Relaxed structures from a DFT study of interstitial H in amorphous In-Ga-Zn oxide (In:Ga:Zn = 5:1:3)

They can include metastable forms and reference structures, such as a clean host or a free molecule. Learned potentials proposed many of the starting structures, and made any amorphous part.

A periodic cell (Ga8HIn40O96Zn24, charge +1), relaxed in HSE06:
169
Lattice="12.8931 0 0 0 12.8931 0 0 0 12.8931" pbc="T T T"
O 4.214 10.086 0.11
O 7.654 3.054 0.212
O 7.299 10.749 0.207
O 11.977 8.221 0.277
Zn 9.254 1.876 0.441
O 5.857 7.911 0.357
In 1.702 4.836 0.645
O 4.303 2.603 0.93
In 6.24 1.617 0.989
O 12.23 2.647 1.043
O 3.497 5.853 0.969
O 9.012 8.347 0.978
In 3.861 7.922 1.165
Zn 0.683 8.533 1.176
O 8.251 0.609 1.502
Zn 1.129 11.699 1.505
O 9.632 5.512 1.633
In 10.791 9.638 1.595
O 6.233 5.422 1.692
O 12.814 5.505 1.659
Zn 7.175 8.854 1.664
Zn 4.536 11.205 1.68
O 5.513 12.825 1.927
Zn 2.847 1.857 2.026
In 7.974 4.227 1.964
O 12.854 10.254 2.113
In 7.531 11.653 2.14
O 1.31 0.647 2.186
O 9.618 2.813 2.189
In 4.5 4.311 2.242
O 2.379 3.738 2.345
In 11.21 4.178 2.317
Ga 12.573 1.493 2.438
Ga 9.367 7.121 2.371
O 2.095 8.156 2.396
H 0.341 5.867 2.49
O 6.019 10.182 2.581
O 2.764 11.158 2.572
O 9.311 10.611 2.768
O 11.253 0.303 2.903
O 6.376 2.888 2.866
O 4.675 7.863 3.117
O 10.724 8.03 3.226
O 7.881 7.793 3.272
In 9.23 1.106 3.438
In 6.224 6.546 3.567
O 12.552 2.861 3.688
In 1.498 9.775 3.7
O 3.739 1.424 3.752
Zn 1.242 4.071 3.844
Zn 5.539 0.44 3.972
O 7.749 5.085 3.976
O 1.055 5.964 3.985
O 7.417 12.824 4.019
In 2.893 7.001 4.138
O 11.002 5.203 4.151
O 4.501 5.31 4.17
In 2.688 12.529 4.158
Zn 9.271 9.271 4.288
In 5.156 9.629 4.412
In 12.085 6.884 4.516
In 11.559 11.955 4.562
O 0.356 8.537 4.814
O 0.863 11.551 4.793
In 7.028 3.24 4.87
O 3.147 9.082 4.932
O 4.538 11.647 4.922
O 9.044 2.582 5.017
O 7.263 9.93 5.207
O 10.744 10.199 5.29
O 9.737 12.875 5.255
Zn 10.301 4.054 5.47
Zn 0.013 2.413 5.628
O 1.715 3.343 5.606
Zn 8.295 5.948 5.598
O 5.924 7.562 5.641
In 3.611 2.321 5.68
O 5.728 1.849 5.79
In 7.995 11.797 5.76
O 12.226 0.627 5.947
O 2.747 0.469 6.122
O 8.801 7.729 6.164
O 2.997 6.595 6.274
O 6.783 4.698 6.423
In 4.975 5.83 6.437
In 12.24 9.294 6.413
Ga 7.216 8.614 6.5
In 10.235 1.349 6.746
O 11.72 7.226 6.662
O 11.482 3.102 6.791
Zn 2.107 4.893 6.783
Zn 2.854 8.569 6.798
O 9.467 5.063 6.915
In 0.911 12.539 6.895
O 3.918 3.928 6.964
In 4.168 11.833 7.074
O 6.371 12.109 7.121
O 4.292 9.692 7.599
O 12.414 11.015 7.594
O 8.964 11.527 7.634
O 1.102 8.646 7.67
In 6.426 1.278 7.782
O 8.489 1.968 7.776
In 9.902 7.066 7.866
O 2.259 11.486 8.037
In 7.981 4.201 8.135
O 7.146 9.159 8.224
Zn 11.88 4.23 8.26
O 0.866 5.108 8.261
O 1.093 1.182 8.398
O 4.528 0.588 8.482
In 0.013 7.026 8.475
O 5.116 5.758 8.552
Ga 4.645 3.991 8.676
In 10.608 10.924 8.671
O 10.916 0.817 8.809
O 10.755 8.821 8.859
In 7.296 11.193 8.86
O 6.243 3.147 8.965
Zn 2.865 1.304 9.097
O 11.201 5.814 9.097
O 8.319 6.25 9.075
In 1.03 10.188 9.113
Ga 12.539 1.441 9.389
Ga 4.462 9.613 9.393
O 7.179 0.31 9.632
Zn 7.221 7.779 9.607
O 3.255 3.278 9.652
In 9.05 1.209 9.823
O 12.542 3.216 9.949
O 8.747 3.451 10.082
In 1.513 4.448 10.234
O 2.632 6.284 10.237
O 0.348 8.194 10.236
O 5.566 10.96 10.19
Zn 4.536 6.358 10.287
O 5.259 8.187 10.315
O 2.81 9.856 10.263
O 12.214 10.797 10.296
Zn 5.286 0.233 10.439
O 9.476 11.764 10.359
In 9.668 5.348 10.656
O 3.308 0.799 11.013
In 11.421 8.916 11.107
O 7.888 8.983 11.057
O 12.775 0.778 11.193
In 6.941 3.624 11.206
Ga 1.559 7.292 11.284
O 5.134 4.726 11.444
O 10.336 7.192 11.417
In 11.218 12.259 11.509
Zn 1.675 0.189 11.593
O 10.199 1.321 11.739
O 5.795 1.778 11.661
In 3.904 2.793 11.736
O 7.777 5.732 11.785
In 11.874 2.775 11.94
O 0.636 5.822 11.921
In 6.007 9.582 11.904
Zn 8.752 10.615 11.868
O 1.883 3.381 12.052
Ga 2.662 10.132 12.053
O 10.888 4.535 12.157
Zn 8.58 7.505 12.208
O 1.5 11.443 12.515
O 2.158 8.406 12.609
O 10.615 10.574 12.563
Zn 6.059 6.009 12.742
Zn 11.683 6.276 12.693

A periodic cell (Ga8HIn40O96Zn24, charge -1), relaxed in r2SCAN:
169
Lattice="12.8931 0 0 0 12.8931 0 0 0 12.8931" pbc="T T T"
O 7.671 3.083 0.089
O 4.118 10.001 0.176
O 11.986 8.391 0.336
O 7.271 10.628 0.278
Zn 9.276 1.908 0.36
O 5.764 7.837 0.442
In 1.365 4.683 0.642
In 6.306 1.563 0.791
O 4.31 2.523 0.876
O 12.405 3.052 0.932
O 3.214 5.781 1.039
O 9.004 8.402 1.034
In 3.739 7.831 1.207
O 8.315 0.527 1.312
Zn 0.525 7.711 1.319
O 1.185 0.791 1.374
Zn 0.924 11.74 1.499
O 9.563 5.613 1.607
O 12.681 5.828 1.593
In 10.8 9.701 1.593
O 6.094 5.249 1.698
Zn 7.111 8.864 1.668
Zn 4.481 11.183 1.694
O 5.558 12.758 1.724
Zn 2.844 1.682 1.928
In 7.985 4.19 1.904
O 9.72 2.875 2.033
In 4.247 4.243 2.128
In 7.533 11.628 2.139
Ga 12.587 1.669 2.178
O 2.182 3.547 2.249
In 11.219 4.36 2.288
O 1.951 8.179 2.433
Ga 9.297 7.184 2.452
O 12.542 10.69 2.508
O 2.669 11.261 2.512
O 11.303 0.468 2.631
O 5.923 10.132 2.639
O 6.877 2.444 2.798
O 9.37 10.689 2.789
O 4.46 7.681 3.207
O 7.707 7.761 3.228
In 9.033 1.281 3.326
O 10.658 8.058 3.344
In 6.149 6.454 3.516
Zn 5.653 0.804 3.599
O 3.717 1.179 3.591
O 12.528 2.897 3.586
In 1.364 9.889 3.584
Zn 1.234 4.057 3.808
O 7.747 5.077 3.893
O 7.327 12.816 3.924
O 4.693 3.764 4.085
O 10.893 5.203 4.192
In 11.577 12.009 4.228
In 2.576 7.26 4.322
In 2.954 12.297 4.348
Zn 9.422 9.437 4.381
In 5.171 9.528 4.497
O 1.104 5.79 4.57
In 12.065 6.819 4.561
H 4.973 5.782 4.718
O 0.475 8.427 4.725
In 6.784 3.355 4.802
O 3.055 9.275 4.942
O 0.994 11.549 4.901
O 9.743 0.054 4.979
O 8.869 2.64 4.975
O 4.714 11.492 5.109
O 7.63 10.014 5.184
O 10.936 10.316 5.292
In 3.692 2.45 5.472
Zn 12.862 2.383 5.541
O 1.7 3.225 5.548
Zn 10.216 3.926 5.453
Zn 8.389 5.942 5.505
In 7.983 11.966 5.706
O 12.215 0.576 5.837
O 5.754 1.831 5.864
O 5.862 7.993 5.861
O 8.833 7.72 6.128
O 2.916 0.502 6.17
In 12.462 9.406 6.327
O 6.842 4.872 6.406
O 3.045 6.772 6.363
Ga 7.381 8.793 6.537
Zn 2.051 4.958 6.556
In 5.051 6.075 6.568
In 10.251 1.147 6.723
O 11.785 7.364 6.66
O 11.446 3.018 6.755
O 3.901 4.093 6.884
O 9.568 5.112 6.89
Zn 2.964 8.718 6.855
In 0.98 12.631 6.851
In 4.301 11.919 7.172
O 6.498 12.141 7.223
O 9.178 11.939 7.528
O 12.552 11.075 7.621
O 8.557 2.042 7.729
O 1.189 8.767 7.686
O 4.305 9.82 7.724
In 6.457 1.348 7.815
In 9.954 7.145 7.834
In 8.009 4.272 8.054
Zn 11.835 4.281 8.129
O 0.85 5.132 8.121
O 1.092 1.303 8.326
O 7.443 9.324 8.283
O 2.322 11.764 8.289
In 0.101 7.08 8.446
O 4.602 0.591 8.635
Ga 4.584 4.018 8.589
O 5.167 5.793 8.63
In 10.673 10.971 8.583
O 10.963 0.751 8.877
O 6.238 3.236 8.922
O 10.733 8.884 8.894
O 8.336 6.343 9.037
In 7.536 11.339 8.96
O 11.242 5.877 9.063
Zn 2.757 0.846 9.191
In 1.07 10.308 9.181
Ga 12.581 1.462 9.392
Ga 4.452 9.73 9.512
O 3.271 3.293 9.635
Zn 7.249 7.859 9.611
O 7.267 0.439 9.683
In 9.097 1.417 9.748
O 12.484 3.271 9.844
O 8.736 3.563 10.014
In 1.509 4.423 10.095
O 2.586 6.308 10.164
O 0.348 8.256 10.234
Zn 4.498 6.382 10.326
O 5.257 8.221 10.302
O 12.182 10.871 10.285
O 5.634 11.02 10.286
O 9.359 11.547 10.293
O 2.796 9.864 10.368
Zn 5.327 0.205 10.48
In 9.66 5.443 10.579
O 3.18 0.742 11.13
In 6.885 3.697 11.111
In 11.416 8.984 11.116
O 12.759 0.861 11.227
O 7.836 8.896 11.168
Ga 1.5 7.247 11.271
In 11.149 12.316 11.44
O 5.075 4.774 11.493
O 10.346 7.237 11.48
O 5.761 1.807 11.567
O 10.179 1.362 11.65
In 3.823 2.766 11.673
In 11.87 2.863 11.846
O 0.507 5.791 11.822
O 7.736 5.768 11.772
Zn 8.722 10.519 11.908
O 1.786 3.358 11.952
In 5.935 9.527 11.965
Zn 1.589 0.376 12.087
O 10.741 4.535 12.107
Ga 2.513 10.057 12.173
Zn 8.581 7.462 12.316
O 1.335 11.369 12.543
O 10.577 10.646 12.556
Zn 11.584 6.248 12.717
O 2.094 8.274 12.659
Zn 6.043 5.984 12.769

A periodic cell (Ga8HIn40O96Zn24, charge -1), relaxed in HSE06:
169
Lattice="12.8931 0 0 0 12.8931 0 0 0 12.8931" pbc="T T T"
O 7.688 3.066 0.132
O 4.089 10.032 0.182
O 11.958 8.326 0.287
O 7.253 10.616 0.292
Zn 9.267 1.868 0.406
O 5.728 7.854 0.427
In 1.38 4.69 0.625
In 6.294 1.583 0.902
O 4.382 2.597 0.874
O 12.429 3.053 0.884
O 3.219 5.794 1.018
O 9.022 8.358 1.032
O 1.44 0.88 1.204
In 3.717 7.835 1.2
Zn 0.494 7.695 1.315
O 8.27 0.532 1.382
In 10.78 9.66 1.535
Zn 0.698 11.852 1.531
O 12.686 5.788 1.592
Zn 7.109 8.881 1.643
O 6.099 5.269 1.7
O 9.594 5.57 1.671
Zn 4.424 11.208 1.709
O 5.521 12.777 1.83
Zn 3.016 1.691 1.944
In 8.007 4.209 1.912
Ga 12.888 1.726 2.092
O 9.769 2.801 2.091
In 4.24 4.296 2.117
O 2.191 3.556 2.238
In 7.514 11.625 2.155
In 11.254 4.303 2.317
O 1.944 8.122 2.429
O 12.539 10.432 2.429
O 12.082 0.144 2.455
Ga 9.28 7.16 2.467
O 2.589 11.278 2.531
O 5.902 10.148 2.649
O 9.36 10.678 2.715
O 6.933 2.541 2.805
O 4.436 7.685 3.203
O 7.683 7.776 3.189
In 8.765 1.414 3.404
O 10.626 8 3.399
O 12.592 2.849 3.537
In 6.141 6.482 3.483
In 1.331 9.845 3.515
O 3.654 1.14 3.671
Zn 1.266 4.067 3.815
Zn 5.497 0.413 3.931
O 7.72 5.119 3.901
O 7.325 12.774 3.982
O 4.63 3.781 4.068
O 10.99 5.116 4.23
In 11.646 12.051 4.238
In 2.559 7.279 4.333
Zn 9.481 9.466 4.32
In 2.807 12.269 4.364
In 5.117 9.537 4.464
O 1.126 5.783 4.614
In 12.059 6.793 4.596
H 5.003 5.809 4.719
O 0.485 8.394 4.72
In 6.664 3.409 4.788
O 9.817 0.185 4.862
O 3.042 9.315 4.929
O 0.916 11.453 4.938
O 8.722 2.714 5.045
O 4.695 11.573 5.023
O 7.747 10.034 5.185
O 10.954 10.375 5.265
In 3.649 2.447 5.47
Zn 12.839 2.389 5.514
Zn 10.154 3.919 5.483
Zn 8.323 5.931 5.545
O 1.685 3.214 5.556
In 8.133 11.957 5.702
O 5.694 1.798 5.828
O 12.238 0.572 5.87
O 5.838 8.083 5.862
O 2.87 0.449 6.184
O 8.78 7.683 6.186
In 12.49 9.44 6.272
O 6.79 4.868 6.421
O 3.064 6.813 6.353
Zn 2.049 4.975 6.548
Ga 7.389 8.832 6.516
In 5.047 6.121 6.561
O 11.43 3.012 6.747
O 11.761 7.412 6.66
In 10.292 1.125 6.765
O 3.891 4.104 6.858
O 9.521 5.103 6.911
Zn 2.957 8.751 6.852
In 0.956 12.61 6.906
In 4.318 11.94 7.139
O 6.554 12.152 7.164
O 9.276 12.008 7.488
O 12.524 11.049 7.631
O 8.573 2.025 7.736
O 1.175 8.774 7.675
O 4.285 9.882 7.731
In 6.473 1.348 7.775
In 9.935 7.125 7.842
In 7.976 4.261 8.058
Zn 11.869 4.26 8.141
O 0.857 5.159 8.13
O 7.458 9.38 8.262
O 2.297 11.746 8.313
O 1.095 1.284 8.351
In 0.075 7.09 8.424
O 4.624 0.568 8.597
Ga 4.594 4.026 8.555
O 5.158 5.803 8.604
In 10.656 10.918 8.589
O 10.971 0.8 8.919
O 6.231 3.217 8.88
O 10.684 8.862 8.919
In 7.518 11.371 8.94
O 11.23 5.866 9.036
O 8.315 6.347 9.055
Zn 2.767 0.784 9.191
In 1.053 10.288 9.186
Ga 12.605 1.467 9.429
Ga 4.416 9.781 9.527
O 3.297 3.329 9.627
Zn 7.252 7.912 9.589
O 7.269 0.447 9.658
In 9.089 1.426 9.752
O 12.524 3.277 9.866
O 8.702 3.557 10.019
In 1.543 4.444 10.102
O 2.591 6.328 10.181
O 0.336 8.244 10.21
Zn 4.502 6.398 10.298
O 5.234 8.262 10.281
O 12.162 10.845 10.273
O 5.628 11.038 10.292
O 9.336 11.533 10.252
O 2.768 9.9 10.399
Zn 5.332 0.237 10.48
In 9.639 5.437 10.564
O 3.215 0.756 11.11
In 11.405 8.953 11.1
O 12.753 0.857 11.244
In 6.901 3.684 11.166
O 7.799 8.896 11.184
Ga 1.493 7.263 11.271
O 10.328 7.217 11.445
In 11.156 12.301 11.41
O 5.111 4.784 11.471
O 5.786 1.812 11.607
O 10.156 1.328 11.67
In 3.86 2.78 11.654
In 11.824 2.844 11.832
O 7.756 5.741 11.815
O 0.517 5.801 11.821
O 1.869 3.413 11.943
Zn 8.698 10.518 11.892
In 5.9 9.542 11.965
Zn 1.642 0.389 12.124
O 10.727 4.522 12.072
Ga 2.459 10.093 12.212
Zn 8.583 7.46 12.294
O 10.561 10.631 12.513
O 1.276 11.388 12.589
Zn 11.584 6.222 12.693
O 2.077 8.293 12.659
Zn 6.045 5.995 12.768

A periodic cell (Ga8HIn40O96Zn24, charge -1), relaxed in r2SCAN:
169
Lattice="12.8931 0 0 0 12.8931 0 0 0 12.8931" pbc="T T T"
O 7.644 3.11 0.131
O 4.145 10.022 0.155
O 7.269 10.728 0.193
O 12.006 8.358 0.341
Zn 9.267 1.962 0.36
O 5.819 7.853 0.383
In 1.418 4.729 0.677
In 6.265 1.63 0.855
O 4.301 2.64 0.97
O 12.396 2.966 0.998
O 3.269 5.805 1.044
O 8.969 8.422 0.992
In 3.774 7.863 1.174
O 8.313 0.598 1.35
Zn 0.524 7.702 1.371
Zn 0.989 11.77 1.549
O 9.533 5.603 1.581
O 12.679 5.801 1.606
In 10.827 9.697 1.611
O 6.08 5.291 1.738
Zn 7.107 8.871 1.677
Zn 4.523 11.197 1.684
O 5.55 12.809 1.743
O 1.201 0.763 1.885
In 7.943 4.215 1.949
Zn 2.843 1.78 1.994
O 9.678 2.895 2.071
In 7.562 11.673 2.092
Ga 12.553 1.669 2.341
O 2.172 3.639 2.329
In 11.19 4.363 2.277
In 4.233 4.367 2.365
Ga 9.331 7.196 2.388
O 1.983 8.06 2.481
O 12.574 10.678 2.504
O 2.712 11.163 2.515
O 6.033 10.238 2.6
O 11.224 0.474 2.746
O 9.365 10.694 2.786
O 6.774 2.539 2.897
O 4.655 7.983 3.058
In 9.174 1.201 3.335
O 7.812 7.802 3.268
O 10.701 8.078 3.252
In 6.149 6.58 3.534
O 3.749 1.17 3.621
In 1.421 9.803 3.611
Zn 5.676 0.771 3.656
O 12.43 2.968 3.676
Zn 1.146 4.118 3.846
O 7.678 5.091 3.935
O 7.387 12.842 3.94
H 4.495 3.368 3.975
O 10.825 5.299 4.155
O 4.379 5.639 4.266
In 2.791 7.11 4.3
Zn 9.316 9.374 4.33
In 11.582 11.925 4.268
In 2.871 12.325 4.293
In 5.192 9.586 4.441
In 12.083 6.85 4.538
O 1.092 5.834 4.636
O 0.381 8.494 4.755
In 7.047 3.262 4.9
O 3.086 9.154 4.941
O 0.965 11.515 4.887
O 9.076 2.603 5
O 4.628 11.501 5.073
O 9.748 12.873 5.079
O 7.442 9.966 5.182
O 10.81 10.261 5.295
In 3.671 2.392 5.49
O 1.709 3.243 5.548
Zn 10.351 4.015 5.468
Zn 8.389 5.958 5.498
Zn 0.019 2.364 5.595
O 5.898 7.745 5.666
In 7.972 11.893 5.716
O 12.222 0.585 5.836
O 5.785 1.861 5.823
O 8.828 7.728 6.134
O 2.868 0.507 6.156
O 6.795 4.813 6.392
In 12.345 9.38 6.356
In 4.958 5.942 6.467
O 3.01 6.739 6.472
Ga 7.288 8.684 6.501
Zn 2.001 4.981 6.553
In 10.244 1.249 6.671
O 11.735 7.319 6.679
O 11.492 3.054 6.785
O 3.89 4.01 6.887
O 9.513 5.092 6.891
Zn 2.898 8.685 6.851
In 0.953 12.58 6.85
In 4.225 11.873 7.154
O 6.421 12.125 7.183
O 12.468 11.062 7.621
O 9.04 11.748 7.585
O 8.52 2.008 7.727
O 1.12 8.733 7.677
O 4.32 9.742 7.681
In 6.438 1.311 7.8
In 9.922 7.129 7.861
In 7.974 4.267 8.086
O 2.287 11.588 8.13
Zn 11.841 4.268 8.199
O 0.842 5.11 8.166
O 7.288 9.23 8.238
O 1.09 1.248 8.345
In 0.075 7.054 8.445
O 4.557 0.611 8.573
Ga 4.592 4.008 8.594
O 5.159 5.768 8.588
In 10.628 10.974 8.629
O 10.935 0.766 8.806
O 6.225 3.201 8.932
O 10.688 8.875 8.934
In 7.417 11.265 8.922
Zn 2.842 1.272 9.106
O 11.213 5.855 9.093
O 8.317 6.3 9.056
In 1.032 10.261 9.153
Ga 12.547 1.447 9.368
Ga 4.425 9.683 9.475
O 3.251 3.276 9.633
Zn 7.205 7.812 9.602
O 7.201 0.39 9.67
In 9.07 1.308 9.763
O 12.501 3.239 9.884
O 8.727 3.506 10.032
In 1.493 4.448 10.144
O 2.593 6.305 10.195
O 0.334 8.231 10.238
O 5.586 11.003 10.235
Zn 4.506 6.37 10.291
O 5.237 8.205 10.309
O 12.192 10.851 10.31
O 9.392 11.689 10.328
O 2.777 9.881 10.356
Zn 5.271 0.235 10.462
In 9.648 5.394 10.623
O 3.252 0.804 11.052
In 6.883 3.678 11.126
O 7.854 8.941 11.09
In 11.404 8.953 11.129
O 12.78 0.808 11.193
Ga 1.505 7.262 11.286
O 5.064 4.762 11.474
O 10.33 7.204 11.499
In 11.165 12.298 11.49
O 5.742 1.826 11.608
Zn 1.653 0.165 11.699
O 10.208 1.363 11.677
In 3.835 2.829 11.765
O 0.525 5.797 11.844
O 7.715 5.761 11.764
In 11.918 2.824 11.899
In 5.959 9.552 11.935
Zn 8.727 10.57 11.871
O 1.792 3.378 11.99
O 10.776 4.501 12.136
Ga 2.535 10.057 12.167
Zn 8.539 7.488 12.268
O 10.579 10.612 12.562
O 1.378 11.394 12.574
Zn 11.594 6.24 12.724
O 2.098 8.297 12.671
Zn 6.016 5.958 12.791

A periodic cell (Ga8HIn40O96Zn24, charge -1), relaxed in HSE06:
169
Lattice="12.8931 0 0 0 12.8931 0 0 0 12.8931" pbc="T T T"
O 7.633 3.105 0.147
O 4.156 10.032 0.15
O 7.269 10.687 0.232
O 12.016 8.379 0.346
Zn 9.248 1.943 0.376
O 5.804 7.853 0.386
In 1.441 4.742 0.663
In 6.253 1.641 0.859
O 4.301 2.64 0.965
O 12.334 2.94 0.966
O 8.995 8.413 0.994
O 3.271 5.814 1.058
In 3.769 7.865 1.175
O 8.307 0.597 1.384
Zn 0.519 7.681 1.373
O 9.529 5.587 1.617
O 12.677 5.774 1.571
In 10.837 9.706 1.612
Zn 1.005 11.761 1.557
O 6.078 5.272 1.735
Zn 7.119 8.893 1.672
Zn 4.529 11.197 1.692
O 5.561 12.817 1.739
O 1.192 0.775 1.797
Zn 2.839 1.781 2.01
In 7.942 4.204 1.967
O 9.668 2.889 2.086
In 7.552 11.681 2.112
Ga 12.552 1.659 2.304
O 2.169 3.646 2.308
In 11.19 4.348 2.278
In 4.232 4.36 2.353
Ga 9.329 7.197 2.391
O 1.978 8.069 2.477
O 12.581 10.679 2.512
O 2.719 11.167 2.543
O 6.029 10.249 2.631
O 11.238 0.473 2.778
O 9.354 10.687 2.757
O 6.731 2.558 2.904
O 4.65 7.983 3.051
O 7.788 7.782 3.237
O 10.689 8.072 3.267
In 9.191 1.192 3.351
In 6.138 6.573 3.497
Zn 5.692 0.814 3.639
O 3.74 1.149 3.632
O 12.457 2.952 3.641
In 1.417 9.802 3.616
Zn 1.157 4.12 3.84
O 7.658 5.089 3.941
H 4.437 3.365 3.96
O 7.396 12.853 3.954
O 10.884 5.272 4.156
O 4.393 5.649 4.258
In 2.798 7.107 4.287
Zn 9.343 9.414 4.32
In 11.612 11.947 4.297
In 2.901 12.303 4.325
In 5.181 9.564 4.443
In 12.087 6.85 4.546
O 1.101 5.85 4.606
O 0.358 8.506 4.744
In 7.045 3.265 4.905
O 3.073 9.135 4.933
O 0.98 11.525 4.886
O 9.057 2.609 4.984
O 4.619 11.453 5.118
O 9.757 12.891 5.103
O 7.495 9.983 5.188
O 10.841 10.283 5.288
In 3.656 2.388 5.492
O 1.7 3.247 5.547
Zn 10.321 4.024 5.47
Zn 8.33 5.972 5.516
Zn 12.892 2.372 5.565
O 5.898 7.776 5.672
In 7.981 11.908 5.726
O 5.774 1.887 5.829
O 12.237 0.584 5.858
O 2.878 0.504 6.168
O 8.807 7.721 6.16
O 6.772 4.814 6.391
In 4.954 5.95 6.448
In 12.348 9.375 6.352
O 3.018 6.737 6.453
Ga 7.294 8.712 6.502
Zn 2.005 4.985 6.559
In 10.253 1.255 6.689
O 11.73 7.321 6.672
O 11.482 3.059 6.774
O 3.883 4.01 6.875
O 9.474 5.09 6.883
Zn 2.894 8.682 6.851
In 0.959 12.571 6.856
In 4.229 11.863 7.174
O 6.434 12.146 7.186
O 12.456 11.047 7.624
O 9.056 11.735 7.586
O 8.514 2.018 7.714
O 1.106 8.72 7.681
O 4.313 9.743 7.701
In 6.432 1.318 7.796
In 9.918 7.107 7.845
In 7.947 4.281 8.085
O 2.277 11.552 8.1
Zn 11.875 4.25 8.207
O 0.846 5.134 8.185
O 7.293 9.263 8.236
O 1.092 1.2 8.377
In 0.039 7.063 8.453
O 4.563 0.595 8.584
Ga 4.592 4.01 8.575
O 5.152 5.766 8.563
In 10.612 10.905 8.619
O 10.917 0.816 8.821
O 6.22 3.202 8.917
O 10.703 8.832 8.924
In 7.434 11.29 8.922
Zn 2.852 1.282 9.127
O 11.197 5.84 9.07
O 8.314 6.306 9.054
In 1.028 10.252 9.142
Ga 12.55 1.437 9.382
Ga 4.431 9.693 9.488
O 3.258 3.286 9.625
Zn 7.219 7.846 9.593
O 7.225 0.406 9.663
In 9.058 1.365 9.743
O 12.53 3.228 9.897
O 8.7 3.526 10.023
In 1.511 4.457 10.152
O 2.608 6.299 10.209
O 0.339 8.221 10.238
O 5.604 11.004 10.246
Zn 4.518 6.373 10.268
O 5.239 8.215 10.313
O 12.185 10.829 10.301
O 9.38 11.61 10.312
O 2.774 9.895 10.351
Zn 5.284 0.24 10.465
In 9.637 5.415 10.604
O 3.234 0.826 11.072
In 6.888 3.685 11.144
O 7.846 8.919 11.117
O 12.743 0.796 11.2
In 11.431 8.951 11.152
Ga 1.523 7.268 11.28
In 11.128 12.285 11.442
O 5.084 4.763 11.467
O 10.353 7.207 11.491
O 5.748 1.833 11.611
Zn 1.632 0.194 11.745
O 10.169 1.35 11.663
In 3.849 2.833 11.761
O 0.546 5.805 11.838
O 7.73 5.752 11.771
In 11.862 2.811 11.879
In 5.96 9.542 11.941
Zn 8.732 10.531 11.9
O 1.834 3.412 11.989
O 10.765 4.503 12.085
Ga 2.55 10.063 12.162
Zn 8.563 7.476 12.276
O 10.592 10.623 12.562
O 1.406 11.397 12.582
Zn 11.612 6.216 12.693
O 2.123 8.301 12.659
Zn 6.03 5.962 12.796
